Relaxed structures from a DFT study of Ag at the Σ3 (110) twist grain boundary in bcc Mo

They can include metastable forms and reference structures, such as a clean host or a free molecule. Learned potentials proposed many of the starting structures, and made any amorphous part.

A periodic cell (1 Ag and 155 Mo atoms), relaxed in r2SCAN with the first 24 atoms held:
156
Lattice="7.7178 5.4573 0 -7.7178 5.4573 0 -1.2939 -1.0299 29.1011" pbc="T T T"
Mo -3.859 4.106 0.008
Mo 3.859 4.106 0.008
Mo -3.859 6.834 0.008
Mo 3.859 6.834 0.008
Mo -1.278 2.285 0.075
Mo 1.276 3.164 0.08
Mo -1.278 5.014 0.075
Mo 6.44 5.014 0.075
Mo -6.442 5.892 0.08
Mo 1.276 5.893 0.08
Mo -1.278 7.742 0.075
Mo 1.276 8.621 0.08
Mo -3.873 1.317 26.81
Mo 1.288 2.204 26.816
Mo -3.873 4.046 26.81
Mo 3.845 4.046 26.81
Mo -6.43 4.932 26.816
Mo 1.288 4.933 26.816
Mo -3.873 6.774 26.81
Mo 1.288 7.661 26.816
Mo -1.293 0.379 26.88
Mo -1.293 3.108 26.88
Mo -1.293 5.836 26.88
Mo -1.293 8.565 26.88
Mo -0.001 1.367 2.286
Mo 2.573 2.281 2.272
Mo -2.576 3.185 2.273
Mo -0.001 4.095 2.285
Mo -5.145 5.01 2.273
Mo 2.573 5.01 2.273
Mo -2.575 5.914 2.272
Mo 5.142 5.913 2.272
Mo -0.002 6.824 2.286
Mo 2.574 7.739 2.272
Mo -2.575 8.643 2.273
Mo -0.002 9.553 2.286
Mo -1.292 2.284 4.499
Mo 1.283 3.19 4.5
Mo -3.862 4.102 4.496
Mo 3.855 4.101 4.496
Mo -1.291 5.015 4.501
Mo 6.427 5.015 4.502
Mo -6.433 5.919 4.5
Mo 1.285 5.921 4.498
Mo -3.862 6.831 4.495
Mo 3.856 6.83 4.496
Mo -1.292 7.742 4.501
Mo 1.284 8.646 4.501
Mo -0.006 1.379 6.732
Mo 2.57 2.286 6.732
Mo -2.581 3.199 6.727
Mo -0.006 4.107 6.724
Mo -5.149 5.015 6.731
Mo 2.569 5.016 6.729
Mo -2.582 5.929 6.73
Mo 5.138 5.928 6.729
Mo -0.007 6.836 6.732
Mo 2.568 7.745 6.732
Mo -2.581 8.657 6.728
Mo -0.006 9.564 6.726
Mo 1.275 3.206 8.948
Mo -1.293 5.021 8.95
Mo -1.294 2.297 8.959
Mo -3.868 4.111 8.963
Mo 3.85 4.115 8.961
Mo 6.418 5.018 8.964
Mo -6.44 5.923 8.954
Mo 1.276 5.93 8.958
Mo -3.868 6.842 8.957
Mo 3.85 6.841 8.957
Mo -1.294 7.76 8.956
Mo 1.284 8.665 8.964
Mo -0.015 1.395 11.168
Mo 2.535 2.312 11.152
Mo -2.589 3.201 11.184
Mo -0.012 4.122 11.181
Mo 2.566 5.034 11.184
Mo -5.143 5.051 11.211
Mo -2.562 5.928 11.155
Mo 5.137 5.943 11.177
Mo -0.008 6.85 11.171
Mo 2.558 7.75 11.182
Mo -2.598 8.643 11.208
Mo -0.01 9.578 11.169
Mo -1.286 2.33 13.38
Mo 1.282 3.202 13.387
Mo -3.879 4.024 13.45
Mo 3.856 4.17 13.438
Mo -1.313 5.066 13.382
Mo 6.424 5.068 13.374
Mo -6.492 5.897 13.398
Mo 1.262 5.933 13.388
Mo 3.849 6.826 13.449
Mo -1.249 7.831 13.404
Mo 1.274 8.654 13.39
Ag -3.875 6.826 13.472
Mo -0.008 1.294 15.682
Mo -2.588 2.179 15.746
Mo 2.583 3.046 15.727
Mo -0.008 4.023 15.686
Mo -2.592 4.914 15.734
Mo 5.13 4.905 15.742
Mo -0.008 6.748 15.693
Mo -0.007 9.48 15.696
Mo -5.148 3.062 15.767
Mo -5.163 5.772 15.751
Mo 2.57 5.797 15.753
Mo -2.564 7.644 15.763
Mo -1.29 0.364 17.946
Mo 1.281 2.189 17.939
Mo -1.29 3.096 17.937
Mo 3.853 3.998 17.95
Mo 1.282 4.908 17.936
Mo -1.29 5.817 17.947
Mo -3.863 4.001 17.954
Mo -6.445 4.918 17.954
Mo -3.86 6.727 17.961
Mo 3.856 6.725 17.96
Mo 1.278 7.643 17.951
Mo -1.284 8.552 17.954
Mo -0.008 1.281 20.16
Mo -2.576 2.194 20.167
Mo -5.152 3.097 20.169
Mo 2.565 3.098 20.167
Mo -0.006 4.008 20.162
Mo -2.574 4.92 20.171
Mo 5.144 4.92 20.17
Mo -5.149 5.829 20.162
Mo 2.567 5.824 20.166
Mo -0.006 6.738 20.161
Mo -2.576 7.648 20.165
Mo -0.006 9.468 20.167
Mo -1.292 0.38 22.402
Mo -3.863 1.29 22.395
Mo 1.279 2.193 22.395
Mo -1.29 3.105 22.402
Mo -3.865 4.02 22.396
Mo 3.855 4.018 22.396
Mo -6.441 4.923 22.395
Mo 1.277 4.923 22.395
Mo -1.292 5.835 22.401
Mo -3.863 6.748 22.396
Mo 1.279 7.648 22.397
Mo -1.29 8.563 22.401
Mo -0.008 1.296 24.619
Mo -2.577 2.2 24.619
Mo -5.152 3.115 24.606
Mo 2.565 3.115 24.607
Mo -7.726 4.026 24.618
Mo -0.008 4.025 24.617
Mo -2.575 4.928 24.618
Mo 5.141 4.928 24.618
Mo -5.153 5.843 24.609
Mo 2.566 5.842 24.608
Mo -0.008 6.754 24.619
Mo -2.576 7.656 24.619

A periodic cell (1 Ag and 155 Mo atoms), relaxed in r2SCAN with the first 24 atoms held:
156
Lattice="7.7178 5.4573 0 -7.7178 5.4573 0 -1.2939 -1.0299 29.1011" pbc="T T T"
Mo -3.859 4.106 0.008
Mo 3.859 4.106 0.008
Mo -3.859 6.834 0.008
Mo 3.859 6.834 0.008
Mo -1.278 2.285 0.075
Mo 1.276 3.164 0.08
Mo -1.278 5.014 0.075
Mo 6.44 5.014 0.075
Mo -6.442 5.892 0.08
Mo 1.276 5.893 0.08
Mo -1.278 7.742 0.075
Mo 1.276 8.621 0.08
Mo -3.873 1.317 26.81
Mo 1.288 2.204 26.816
Mo -3.873 4.046 26.81
Mo 3.845 4.046 26.81
Mo -6.43 4.932 26.816
Mo 1.288 4.933 26.816
Mo -3.873 6.774 26.81
Mo 1.288 7.661 26.816
Mo -1.293 0.379 26.88
Mo -1.293 3.108 26.88
Mo -1.293 5.836 26.88
Mo -1.293 8.565 26.88
Mo -0.001 1.364 2.286
Mo 2.574 2.278 2.272
Mo -2.576 3.184 2.273
Mo -0.001 4.092 2.286
Mo -5.144 5.007 2.273
Mo 2.574 5.008 2.273
Mo -2.573 5.913 2.269
Mo 5.143 5.912 2.273
Mo -0.001 6.821 2.287
Mo 2.571 7.735 2.269
Mo -2.575 8.64 2.272
Mo -0.001 9.552 2.287
Mo -1.289 2.28 4.502
Mo 1.285 3.186 4.501
Mo -3.862 4.097 4.486
Mo 3.856 4.097 4.492
Mo -1.291 5.01 4.5
Mo 6.427 5.008 4.501
Mo -6.435 5.914 4.502
Mo 1.286 5.914 4.5
Mo -3.862 6.827 4.496
Mo 3.856 6.825 4.497
Mo -1.292 7.737 4.501
Mo 1.285 8.642 4.499
Mo -0.005 1.371 6.726
Mo 2.573 2.286 6.724
Mo -2.583 3.195 6.722
Mo -0.002 4.103 6.727
Mo -5.143 5.004 6.724
Mo 2.565 4.999 6.738
Mo -2.582 5.918 6.731
Mo 5.135 5.913 6.721
Mo -0.005 6.828 6.727
Mo 2.573 7.738 6.732
Mo -2.575 8.657 6.737
Mo -0.007 9.553 6.727
Mo -1.327 2.303 8.909
Mo -6.407 5.902 8.911
Mo 1.267 3.168 8.987
Mo -3.866 4.103 8.968
Mo 3.853 4.102 8.953
Mo -1.296 5.022 8.954
Mo 6.436 5.037 8.988
Mo 1.285 5.923 8.956
Mo -3.862 6.83 8.959
Mo 3.848 6.832 8.959
Mo -1.297 7.738 8.956
Mo 1.283 8.642 8.953
Ag -0.009 1.381 11.182
Mo 2.623 2.308 11.188
Mo -2.567 3.181 11.181
Mo -0.017 4.153 11.176
Mo -5.169 5.028 11.185
Mo 2.558 5.016 11.185
Mo -2.583 5.924 11.19
Mo 5.081 5.899 11.19
Mo -0.007 6.836 11.175
Mo 2.568 7.741 11.191
Mo -2.575 8.648 11.184
Mo 0.001 9.52 11.175
Mo 1.251 3.153 13.345
Mo 6.455 5.069 13.341
Mo -1.322 2.368 13.437
Mo -1.281 5.052 13.382
Mo -6.415 5.874 13.441
Mo 1.277 5.911 13.395
Mo -1.289 7.771 13.39
Mo 1.27 8.633 13.389
Mo -3.869 4.085 13.454
Mo 3.851 4.084 13.466
Mo -3.856 6.813 13.45
Mo 3.841 6.815 13.45
Mo -0.001 1.303 15.698
Mo 2.566 3.096 15.733
Mo -0.004 4.031 15.682
Mo -2.582 4.926 15.739
Mo 5.141 4.929 15.723
Mo -0.006 6.765 15.685
Mo -0.004 9.498 15.682
Mo -2.596 2.197 15.762
Mo -5.146 3.093 15.752
Mo -5.131 5.825 15.771
Mo 2.577 5.82 15.761
Mo -2.59 7.661 15.752
Mo -1.29 0.378 17.942
Mo 1.28 2.208 17.943
Mo -1.289 3.108 17.946
Mo -6.439 4.934 17.947
Mo 1.278 4.933 17.943
Mo -1.289 5.836 17.945
Mo 1.278 7.664 17.946
Mo -1.29 8.567 17.942
Mo -3.862 4.018 17.96
Mo 3.856 4.018 17.952
Mo -3.86 6.749 17.957
Mo 3.855 6.743 17.957
Mo -0.006 1.294 20.16
Mo -2.574 2.206 20.169
Mo -5.151 3.111 20.165
Mo 2.566 3.111 20.165
Mo -0.005 4.023 20.161
Mo -2.575 4.935 20.166
Mo 5.143 4.934 20.166
Mo -5.152 5.84 20.168
Mo 2.566 5.839 20.165
Mo -0.006 6.752 20.161
Mo -2.575 7.664 20.166
Mo -0.007 9.48 20.161
Mo -1.291 0.386 22.403
Mo -3.864 1.299 22.396
Mo 1.278 2.203 22.396
Mo -1.291 3.115 22.402
Mo -3.863 4.028 22.397
Mo 3.854 4.027 22.395
Mo -6.44 4.931 22.396
Mo 1.277 4.931 22.395
Mo -1.291 5.844 22.402
Mo -3.863 6.757 22.396
Mo 1.277 7.66 22.396
Mo -1.291 8.573 22.402
Mo -0.008 1.301 24.618
Mo -2.576 2.204 24.619
Mo -5.153 3.119 24.607
Mo 2.565 3.119 24.607
Mo -7.725 4.03 24.618
Mo -0.008 4.03 24.619
Mo -2.576 4.933 24.618
Mo 5.141 4.933 24.618
Mo -5.152 5.848 24.607
Mo 2.565 5.848 24.606
Mo -0.008 6.758 24.617
Mo -2.576 7.662 24.618

A slab (1 Ag and 155 Mo atoms), relaxed in r2SCAN with the first 24 atoms held:
156
Lattice="7.7178 5.4573 0 -7.7178 5.4573 0 0 0 39.62" pbc="T T F"
Mo 1.286 2.173 17.513
Mo -3.873 4.019 17.513
Mo 3.845 4.019 17.513
Mo -6.432 4.901 17.513
Mo 1.286 4.902 17.513
Mo -3.873 6.747 17.513
Mo 3.845 6.748 17.513
Mo 1.286 7.63 17.513
Mo -1.294 3.096 17.575
Mo -1.294 5.824 17.575
Mo 6.424 5.825 17.575
Mo -1.294 8.553 17.575
Mo 2.565 3.096 19.814
Mo -5.153 5.824 19.814
Mo 2.565 5.825 19.814
Mo 2.565 8.553 19.814
Mo -0.017 2.171 19.882
Mo -2.57 4.021 19.882
Mo 5.148 4.021 19.882
Mo -0.017 4.9 19.882
Mo -2.57 6.75 19.882
Mo 5.148 6.75 19.882
Mo -0.017 7.628 19.882
Mo -0.017 10.357 19.882
Ag -5.152 5.825 6.14
Mo -0.106 1.337 6.526
Mo -2.593 2.172 6.489
Mo 2.55 3.19 6.526
Mo 0.005 4.022 6.489
Mo -2.481 4.855 6.526
Mo 5.128 4.927 6.516
Mo 2.565 5.825 6.478
Mo 0.002 6.723 6.516
Mo -2.588 7.633 6.515
Mo 2.58 8.461 6.527
Mo 0.001 9.475 6.515
Mo 1.291 2.168 8.602
Mo -3.878 4.025 8.602
Mo 3.84 4.018 8.618
Mo -6.452 4.914 8.632
Mo 1.272 4.923 8.642
Mo -1.289 5.815 8.629
Mo 6.419 5.835 8.629
Mo -3.853 6.736 8.632
Mo 3.859 6.728 8.642
Mo 1.29 7.632 8.618
Mo -1.294 8.554 8.603
Mo -1.294 3.096 8.659
Mo -2.581 7.647 10.848
Mo -0.007 9.461 10.848
Mo -0.008 1.28 10.865
Mo -2.582 2.193 10.86
Mo 2.561 3.096 10.859
Mo -0.005 3.999 10.86
Mo -2.579 4.913 10.865
Mo 5.144 4.91 10.864
Mo -5.153 5.825 10.855
Mo 2.565 5.825 10.873
Mo -0.013 6.74 10.864
Mo 2.569 8.554 10.859
Mo 1.278 2.183 13.092
Mo -1.294 3.096 13.102
Mo -3.865 4.009 13.091
Mo 3.856 4.005 13.089
Mo -6.438 4.914 13.082
Mo 1.277 4.912 13.095
Mo -1.295 5.829 13.094
Mo 6.426 5.821 13.094
Mo -3.867 6.736 13.082
Mo 3.853 6.738 13.095
Mo 1.274 7.644 13.089
Mo -1.294 8.554 13.11
Mo -0.008 1.277 15.317
Mo -2.577 2.184 15.314
Mo 2.567 3.094 15.305
Mo -0.01 4.008 15.314
Mo -2.579 4.915 15.317
Mo 5.137 4.916 15.322
Mo -5.152 5.825 15.303
Mo 2.565 5.825 15.3
Mo -0.007 6.734 15.322
Mo -2.577 7.643 15.313
Mo 2.564 8.556 15.305
Mo -0.01 9.463 15.313
Mo 1.281 1.279 22.077
Mo -1.294 3.096 22.089
Mo 1.281 4.008 22.077
Mo -3.868 4.913 22.077
Mo 3.85 4.913 22.077
Mo -1.294 5.825 22.089
Mo 6.424 5.825 22.089
Mo 1.281 6.737 22.078
Mo -3.869 7.641 22.077
Mo 3.849 7.641 22.077
Mo -1.294 8.553 22.089
Mo 1.281 9.465 22.077
Mo -0.006 2.184 24.304
Mo 2.565 3.096 24.298
Mo -2.582 4.008 24.304
Mo 5.136 4.008 24.304
Mo -0.006 4.912 24.304
Mo -5.153 5.825 24.298
Mo 2.565 5.824 24.298
Mo -2.582 6.737 24.304
Mo 5.136 6.737 24.304
Mo -0.006 7.641 24.305
Mo 2.565 8.553 24.298
Mo -0.006 10.37 24.304
Mo 1.28 1.276 26.533
Mo -1.294 3.096 26.534
Mo 1.28 4.005 26.533
Mo -3.868 4.916 26.533
Mo 3.85 4.916 26.533
Mo -1.294 5.824 26.534
Mo 6.424 5.824 26.534
Mo 1.28 6.733 26.533
Mo -3.868 7.644 26.533
Mo 3.85 7.644 26.533
Mo -1.294 8.553 26.533
Mo 1.28 9.462 26.533
Mo -0.008 2.186 28.763
Mo 2.565 3.096 28.761
Mo -2.58 4.006 28.763
Mo 5.138 4.006 28.763
Mo -0.008 4.914 28.763
Mo -5.153 5.824 28.761
Mo 2.565 5.824 28.761
Mo -2.58 6.734 28.763
Mo 5.138 6.734 28.763
Mo -0.008 7.643 28.763
Mo 2.565 8.553 28.761
Mo -0.008 10.372 28.763
Mo 1.279 1.277 31.005
Mo -1.294 3.096 31.004
Mo 1.279 4.005 31.005
Mo -3.867 4.915 31.005
Mo 3.851 4.915 31.005
Mo -1.294 5.824 31.004
Mo 6.424 5.824 31.004
Mo 1.279 6.734 31.005
Mo -3.867 7.643 31.005
Mo 3.851 7.643 31.005
Mo -1.294 8.553 31.004
Mo 1.279 9.463 31.005
Mo -0.008 2.185 33.131
Mo 2.565 3.096 33.132
Mo -2.58 4.006 33.131
Mo 5.137 4.006 33.131
Mo -0.008 4.914 33.131
Mo -5.153 5.824 33.132
Mo 2.565 5.824 33.132
Mo -2.581 6.735 33.131
Mo 5.137 6.735 33.131
Mo -0.008 7.643 33.131
Mo 2.565 8.553 33.132
Mo -0.008 10.371 33.131

A slab (1 Ag and 156 Mo atoms), relaxed in r2SCAN with the first 24 atoms held:
157
Lattice="7.7178 5.4573 0 -7.7178 5.4573 0 0 0 39.62" pbc="T T F"
Mo 1.286 2.173 17.513
Mo -3.873 4.019 17.513
Mo 3.845 4.019 17.513
Mo -6.432 4.901 17.513
Mo 1.286 4.902 17.513
Mo -3.873 6.747 17.513
Mo 3.845 6.748 17.513
Mo 1.286 7.63 17.513
Mo -1.294 3.096 17.575
Mo -1.294 5.824 17.575
Mo 6.424 5.825 17.575
Mo -1.294 8.553 17.575
Mo 2.565 3.096 19.814
Mo -5.153 5.824 19.814
Mo 2.565 5.825 19.814
Mo 2.565 8.553 19.814
Mo -0.017 2.171 19.882
Mo -2.57 4.021 19.882
Mo 5.148 4.021 19.882
Mo -0.017 4.9 19.882
Mo -2.57 6.75 19.882
Mo 5.148 6.75 19.882
Mo -0.017 7.628 19.882
Mo -0.017 10.357 19.882
Mo -0.008 1.278 6.501
Mo -2.58 2.185 6.501
Mo 2.565 3.096 6.502
Mo -0.008 4.007 6.501
Mo -2.58 4.914 6.501
Mo 5.138 4.914 6.501
Mo -5.153 5.825 6.502
Mo 2.565 5.825 6.502
Mo -0.008 6.736 6.501
Mo -2.58 7.642 6.501
Mo 2.565 8.553 6.502
Mo -0.008 9.464 6.501
Mo 1.279 2.186 8.62
Mo -1.294 3.096 8.621
Mo -3.866 4.006 8.62
Mo 3.852 4.006 8.62
Mo -6.439 4.915 8.62
Mo 1.279 4.915 8.62
Mo -1.294 5.825 8.621
Mo 6.424 5.825 8.621
Mo -3.866 6.734 8.62
Mo 3.852 6.734 8.62
Mo 1.279 7.644 8.62
Mo -1.294 8.553 8.621
Mo -0.008 1.277 10.859
Mo -2.579 2.187 10.859
Mo 2.565 3.096 10.86
Mo -0.008 4.005 10.859
Mo -2.579 4.915 10.859
Mo 5.139 4.915 10.859
Mo -5.153 5.825 10.86
Mo 2.565 5.825 10.86
Mo -0.008 6.734 10.859
Mo -2.579 7.644 10.859
Mo 2.565 8.553 10.86
Mo -0.008 9.463 10.859
Mo 1.277 2.183 13.091
Mo -1.294 3.096 13.097
Mo -3.865 4.008 13.091
Mo 3.853 4.008 13.091
Mo -6.44 4.912 13.091
Mo 1.277 4.912 13.091
Mo -1.294 5.825 13.097
Mo 6.424 5.825 13.097
Mo -3.864 6.737 13.091
Mo 3.853 6.737 13.091
Mo 1.277 7.641 13.091
Mo -1.294 8.553 13.097
Mo -0.009 1.279 15.316
Mo -2.578 2.184 15.316
Mo 2.565 3.096 15.305
Mo -0.009 4.008 15.316
Mo -2.578 4.913 15.316
Mo 5.139 4.913 15.316
Mo -5.152 5.825 15.305
Mo 2.565 5.825 15.305
Mo -0.009 6.736 15.316
Mo -2.578 7.641 15.316
Mo 2.565 8.553 15.305
Mo -0.009 9.465 15.316
Mo 1.281 1.279 22.077
Mo -1.293 3.096 22.089
Mo 1.281 4.008 22.077
Mo -3.868 4.912 22.078
Mo 3.85 4.913 22.077
Mo -1.294 5.825 22.089
Mo 6.424 5.825 22.089
Mo 1.281 6.737 22.078
Mo -3.869 7.641 22.077
Mo 3.849 7.641 22.078
Mo -1.294 8.553 22.089
Mo 1.281 9.465 22.078
Mo -0.006 2.183 24.305
Mo 2.565 3.096 24.297
Mo -2.581 4.008 24.305
Mo 5.136 4.008 24.305
Mo -0.006 4.912 24.305
Mo -5.153 5.824 24.299
Mo 2.565 5.825 24.299
Mo -2.582 6.737 24.305
Mo 5.136 6.737 24.305
Mo -0.006 7.641 24.305
Mo 2.565 8.553 24.3
Mo -0.006 10.369 24.305
Mo 1.28 1.276 26.534
Mo -1.295 3.097 26.536
Mo 1.279 4.005 26.534
Mo -3.867 4.915 26.535
Mo 3.85 4.916 26.534
Mo -1.294 5.824 26.535
Mo 6.424 5.824 26.534
Mo 1.28 6.733 26.535
Mo -3.867 7.644 26.534
Mo 3.85 7.645 26.535
Mo -1.293 8.552 26.536
Mo 1.28 9.461 26.535
Mo -0.01 2.184 28.762
Mo 2.565 3.096 28.761
Mo -2.579 4.007 28.767
Mo 5.14 4.007 28.762
Mo -0.009 4.915 28.765
Mo -5.154 5.821 28.762
Mo 2.566 5.828 28.762
Mo -2.579 6.733 28.765
Mo 5.138 6.735 28.764
Mo -0.009 7.642 28.767
Mo 2.565 8.553 28.762
Mo -0.008 10.371 28.764
Mo 1.276 1.271 31
Mo -1.294 3.093 31.007
Mo 1.291 3.997 30.981
Mo -3.871 4.911 31.009
Mo 3.854 4.92 31
Mo -1.294 5.824 31.013
Mo 6.424 5.824 31.006
Mo 1.283 6.738 31.009
Mo -3.879 7.651 30.981
Mo 3.856 7.65 31.011
Mo -1.294 8.556 31.007
Mo 1.275 9.456 31.01
Mo -0.009 2.187 33.14
Mo 2.565 3.095 33.104
Mo 5.139 4.004 33.139
Mo 0.019 4.893 33.117
Mo -5.153 5.819 33.141
Mo 2.565 5.829 33.141
Mo 5.14 6.744 33.137
Mo -2.608 6.755 33.117
Mo 2.565 8.553 33.144
Mo -0.01 10.361 33.137
Mo -2.581 4.003 33.184
Mo -0.006 7.646 33.183
Ag -1.286 5.835 35.341
